Relaxed structures: RuAl(110) on Mo2C(101) (ζ-Fe2N structure)

The metal film is strained to fit the substrate, and the learned potential PET-MAD placed it. DFT then relaxed the substrate's upper half and the film's two nearest planes, with the rest of the film rigid.

The substrate's slab alone (36 C and 72 Mo atoms), relaxed in r2SCAN+rVV10:
108
Lattice="0 6.0399 0 -21.0592 0 0 0 0 28.411" pbc="T T F"
C -18.768 2.273 5.515
C -11.748 2.273 5.515
C -4.729 2.273 5.515
Mo -20.134 3.778 5.5
Mo -13.114 3.778 5.5
Mo -6.095 3.778 5.5
C -18.765 5.299 5.513
C -11.745 5.299 5.513
C -4.725 5.299 5.513
C -15.323 0.702 5.688
C -8.303 0.702 5.688
C -1.283 0.702 5.688
Mo -20.275 0.759 5.655
Mo -13.255 0.759 5.655
Mo -6.236 0.759 5.655
Mo -17.391 0.756 6.053
Mo -10.371 0.756 6.053
Mo -3.352 0.756 6.053
Mo -17.439 3.776 6.266
Mo -10.419 3.776 6.266
Mo -3.399 3.776 6.266
Mo -15.264 2.311 7.119
Mo -8.244 2.311 7.119
Mo -1.224 2.311 7.119
Mo -15.232 5.34 7.238
Mo -8.212 5.34 7.238
Mo -1.192 5.34 7.238
C -20.81 3.784 7.381
C -13.79 3.784 7.381
C -6.771 3.784 7.381
Mo -19.349 2.242 7.677
Mo -12.329 2.242 7.677
Mo -5.309 2.242 7.677
Mo -19.343 5.309 7.677
Mo -12.323 5.309 7.677
Mo -5.303 5.309 7.677
Mo -17.116 0.716 8.804
Mo -10.096 0.716 8.804
Mo -3.076 0.716 8.804
Mo -17.147 3.813 8.815
Mo -10.127 3.813 8.815
Mo -3.107 3.813 8.815
C -19.188 0.739 9.147
C -12.168 0.739 9.147
C -5.149 0.739 9.147
C -15.678 2.281 9.147
C -8.659 2.281 9.147
C -1.639 2.281 9.147
Mo -14.247 0.736 9.407
Mo -7.227 0.736 9.407
Mo -0.207 0.736 9.407
Mo -14.213 3.756 9.443
Mo -7.194 3.756 9.443
Mo -0.174 3.756 9.443
Mo -19.073 2.298 10.595
Mo -12.054 2.298 10.595
Mo -5.034 2.298 10.595
Mo -19.015 5.33 10.62
Mo -11.995 5.33 10.62
Mo -4.975 5.33 10.62
C -17.616 3.776 10.935
C -10.596 3.776 10.935
C -3.577 3.776 10.935
C -14.084 5.281 10.871
C -7.064 5.281 10.871
C -0.045 5.281 10.871
Mo -16.157 5.297 11.142
Mo -9.137 5.297 11.142
Mo -2.118 5.297 11.142
Mo -16.188 2.252 11.163
Mo -9.168 2.252 11.163
Mo -2.148 2.252 11.163
Mo -20.963 0.688 12.395
Mo -13.943 0.688 12.395
Mo -6.923 0.688 12.395
Mo -21 3.799 12.4
Mo -13.981 3.799 12.4
Mo -6.961 3.799 12.4
C -16.019 0.719 12.646
C -8.999 0.719 12.646
C -1.979 0.719 12.646
C -19.55 2.266 12.64
C -12.531 2.266 12.64
C -5.511 2.266 12.64
Mo -18.079 0.742 12.884
Mo -11.06 0.742 12.884
Mo -4.04 0.742 12.884
Mo -18.051 3.714 12.979
Mo -11.031 3.714 12.979
Mo -4.011 3.714 12.979
Mo -15.786 2.445 13.835
Mo -8.767 2.445 13.835
Mo -1.747 2.445 13.835
Mo -15.966 5.198 14.028
Mo -8.946 5.198 14.028
Mo -1.927 5.198 14.028
Mo -19.975 5.333 14.384
C -17.952 5.327 14.409
Mo -12.955 5.333 14.384
C -10.932 5.327 14.409
Mo -5.936 5.333 14.384
C -3.913 5.327 14.409
Mo -20.21 2.261 14.517
Mo -13.19 2.261 14.517
Mo -6.17 2.261 14.517
C -14.448 3.878 14.706
C -7.428 3.878 14.706
C -0.408 3.878 14.706

The strained film alone (40 Al and 40 Ru atoms), relaxed in r2SCAN+rVV10:
80
Lattice="0 6.0399 0 -21.0592 0 0 0 0 28.411" pbc="T T F"
Al -18.549 1.494 16.975
Al -14.338 1.494 16.975
Al -10.126 1.494 16.975
Al -5.914 1.494 16.975
Al -1.702 1.494 16.975
Ru -20.655 3.004 16.961
Ru -16.443 3.004 16.961
Ru -12.232 3.004 16.961
Ru -8.02 3.004 16.961
Ru -3.808 3.004 16.961
Al -18.549 4.514 16.975
Al -14.338 4.514 16.975
Al -10.126 4.514 16.975
Al -5.914 4.514 16.975
Al -1.702 4.514 16.975
Ru -20.655 6.024 16.961
Ru -16.443 6.024 16.961
Ru -12.232 6.024 16.961
Ru -8.02 6.024 16.961
Ru -3.808 6.024 16.961
Al -20.655 1.493 19.043
Al -16.444 1.493 19.043
Al -12.232 1.493 19.043
Al -8.02 1.493 19.043
Al -3.808 1.493 19.043
Ru -18.55 3.003 19.049
Ru -14.338 3.003 19.049
Ru -10.126 3.003 19.049
Ru -5.914 3.003 19.049
Ru -1.702 3.003 19.049
Al -20.655 4.513 19.043
Al -16.444 4.513 19.043
Al -12.232 4.513 19.043
Al -8.02 4.513 19.043
Al -3.808 4.513 19.043
Ru -18.55 6.023 19.049
Ru -14.338 6.023 19.049
Ru -10.126 6.023 19.049
Ru -5.914 6.023 19.049
Ru -1.702 6.023 19.049
Al -18.55 1.493 21.119
Al -14.338 1.493 21.119
Al -10.126 1.493 21.119
Al -5.914 1.493 21.119
Al -1.702 1.493 21.119
Ru -20.656 3.003 21.119
Ru -16.444 3.003 21.119
Ru -12.232 3.003 21.119
Ru -8.02 3.003 21.119
Ru -3.808 3.003 21.119
Al -18.55 4.513 21.119
Al -14.338 4.513 21.119
Al -10.126 4.513 21.119
Al -5.914 4.513 21.119
Al -1.702 4.513 21.119
Ru -20.656 6.023 21.119
Ru -16.444 6.023 21.119
Ru -12.232 6.023 21.119
Ru -8.02 6.023 21.119
Ru -3.808 6.023 21.119
Al -20.656 1.493 23.224
Al -16.444 1.493 23.224
Al -12.232 1.493 23.224
Al -8.02 1.493 23.224
Al -3.808 1.493 23.224
Ru -18.55 3.003 23.224
Ru -14.338 3.003 23.224
Ru -10.126 3.003 23.224
Ru -5.914 3.003 23.224
Ru -1.702 3.003 23.224
Al -20.656 4.513 23.224
Al -16.444 4.513 23.224
Al -12.232 4.513 23.224
Al -8.02 4.513 23.224
Al -3.808 4.513 23.224
Ru -18.55 6.023 23.224
Ru -14.338 6.023 23.224
Ru -10.126 6.023 23.224
Ru -5.914 6.023 23.224
Ru -1.702 6.023 23.224
